Relaxed structures: Fm-3m YP(100) on Im-3m Mo(100)

5 cells of YP(100) on 8 of Mo(100), with [031] along [01-1]; the film is strained by −0.7% and −0.7% in the plane and +0.4% along its normal. The learned potential PET-MAD placed the film on the substrate, for up to three pairs of terminations. DFT then relaxed up to 6 Å on each side of the interface, with the rest of the substrate held and the rest of the film rigid, and the same atoms of each slab alone.

The interface (64 Mo, 25 P and 25 Y atoms), relaxed in r2SCAN+rVV10:
114
Lattice="6.2976 6.2976 0 -6.2976 6.2976 0 0 0 38.4" pbc="T T F"
Mo -1.565 1.579 6.936
Mo -4.713 4.728 6.936
Mo -1.565 4.728 6.936
Mo 1.584 4.728 6.936
Mo -4.713 7.877 6.936
Mo -1.565 7.877 6.936
Mo 1.584 7.877 6.936
Mo -1.565 11.026 6.936
Mo -3.146 3.149 8.288
Mo 0.003 3.149 8.288
Mo -6.295 6.298 8.288
Mo -3.146 6.298 8.288
Mo 0.003 6.298 8.288
Mo 3.152 6.298 8.288
Mo -3.146 9.447 8.288
Mo 0.003 9.447 8.288
Mo -1.572 1.576 9.948
Mo 1.577 1.576 9.948
Mo -4.721 4.724 9.948
Mo -1.572 4.724 9.948
Mo 1.577 4.724 9.948
Mo 4.725 4.724 9.948
Mo -1.572 7.873 9.948
Mo 1.577 7.873 9.948
Mo 0 0 11.481
Mo -3.149 3.149 11.481
Mo 0 3.149 11.481
Mo 3.149 3.149 11.481
Mo -3.149 6.298 11.481
Mo 0 6.298 11.481
Mo 3.149 6.298 11.481
Mo 0 9.446 11.481
Mo -1.574 1.575 13.109
Mo 1.57 1.581 13.102
Mo -4.723 4.724 13.098
Mo -1.58 4.719 13.102
Mo 1.575 4.724 13.098
Mo 4.729 4.728 13.102
Mo -1.574 7.872 13.092
Mo 1.579 7.867 13.102
Mo -0.011 3.172 14.615
Mo -6.275 6.31 14.615
Mo -3.146 6.316 14.582
Mo -0.017 6.301 14.582
Mo 3.16 6.277 14.616
Mo -3.13 9.445 14.582
Mo -0.002 9.43 14.582
Mo 3.127 9.436 14.616
Mo 1.586 1.644 16.233
Mo -4.723 4.725 16.213
Mo -1.642 4.736 16.233
Mo 1.575 4.725 16.213
Mo 1.564 7.806 16.234
Mo -1.506 11.012 16.234
Mo -1.574 1.576 16.251
Mo -1.574 7.874 16.268
Mo 3.141 3.285 17.645
Mo 0.009 6.167 17.645
Mo -3.282 6.291 17.645
Mo 0.134 9.457 17.645
Mo 0.183 0.293 17.762
Mo -0.29 3.332 17.761
Mo 3.44 6.117 17.763
Mo 2.967 9.159 17.762
P -1.574 1.577 19.245
P 3.372 4.218 19.926
P -0.222 5.237 19.927
P -4.213 6.525 19.927
Y -1.574 7.876 19.932
P 1.066 9.228 19.927
Y 1.05 2.718 20.199
Y -2.713 4.202 20.198
Y 2.101 6.737 20.199
Y -0.434 11.551 20.199
P -1.573 7.877 22.81
P 0.933 2.821 22.917
P -2.815 4.085 22.917
Y 3.454 4.093 22.902
Y -0.303 5.363 22.902
Y -4.087 6.607 22.902
P 2.219 6.636 22.917
Y 0.941 9.147 22.902
P -0.332 11.669 22.917
Y -1.573 1.579 23.001
P -1.573 1.579 25.736
Y 0.946 2.839 25.736
Y -2.833 4.098 25.736
P 3.465 4.098 25.736
P -0.314 5.358 25.736
P -4.092 6.617 25.736
Y 2.205 6.617 25.736
Y -1.573 7.877 25.736
P 0.946 9.136 25.736
Y -0.314 11.656 25.736
Y -1.573 1.582 28.583
P 0.943 2.843 28.557
P -2.836 4.102 28.557
Y 3.465 4.101 28.583
Y -0.314 5.361 28.583
Y -4.093 6.62 28.583
P 2.202 6.621 28.557
P -1.576 7.881 28.557
Y 0.946 9.139 28.583
P -0.317 11.659 28.557
Y 0.946 2.844 31.315
Y -2.833 4.103 31.315
Y 2.205 6.622 31.315
Y -1.573 7.882 31.315
Y -0.313 11.66 31.315
P -1.573 1.584 31.436
P 3.465 4.103 31.436
P -0.313 5.363 31.436
P -4.092 6.622 31.436
P 0.947 9.141 31.436

The strained slab of Fm-3m YP(100) alone (25 P and 25 Y atoms), relaxed in r2SCAN+rVV10:
50
Lattice="6.2976 6.2976 0 -6.2976 6.2976 0 0 0 25.6" pbc="T T F"
P -1.567 1.588 7.1
P 3.471 4.107 7.1
P -0.308 5.367 7.1
P -4.086 6.627 7.1
P 0.952 9.146 7.1
Y 0.951 2.848 7.22
Y -2.827 4.107 7.22
Y 2.211 6.627 7.22
Y -1.568 7.886 7.22
Y -0.308 11.665 7.22
Y -1.569 1.586 9.953
P 0.948 2.847 9.977
P -2.83 4.107 9.977
Y 3.47 4.105 9.953
Y -0.309 5.365 9.953
Y -4.088 6.624 9.953
P 2.208 6.626 9.977
P -1.571 7.885 9.977
Y 0.95 9.143 9.953
P -0.311 11.664 9.977
P -1.566 1.584 12.8
Y 0.953 2.844 12.8
Y -2.826 4.103 12.8
P 3.472 4.103 12.8
P -0.307 5.363 12.8
P -4.085 6.622 12.8
Y 2.212 6.622 12.8
Y -1.566 7.882 12.8
P 0.953 9.141 12.8
Y -0.307 11.66 12.8
Y -1.567 1.587 15.648
P 0.95 2.847 15.622
P -2.829 4.107 15.622
Y 3.471 4.106 15.648
Y -0.307 5.365 15.648
Y -4.086 6.625 15.648
P 2.209 6.626 15.622
P -1.569 7.886 15.622
Y 0.952 9.144 15.648
P -0.31 11.664 15.622
Y 0.953 2.848 18.38
Y -2.826 4.108 18.38
Y 2.212 6.627 18.38
Y -1.566 7.886 18.38
Y -0.307 11.665 18.38
P -1.566 1.589 18.5
P 3.472 4.108 18.5
P -0.306 5.367 18.5
P -4.085 6.627 18.5
P 0.953 9.146 18.5
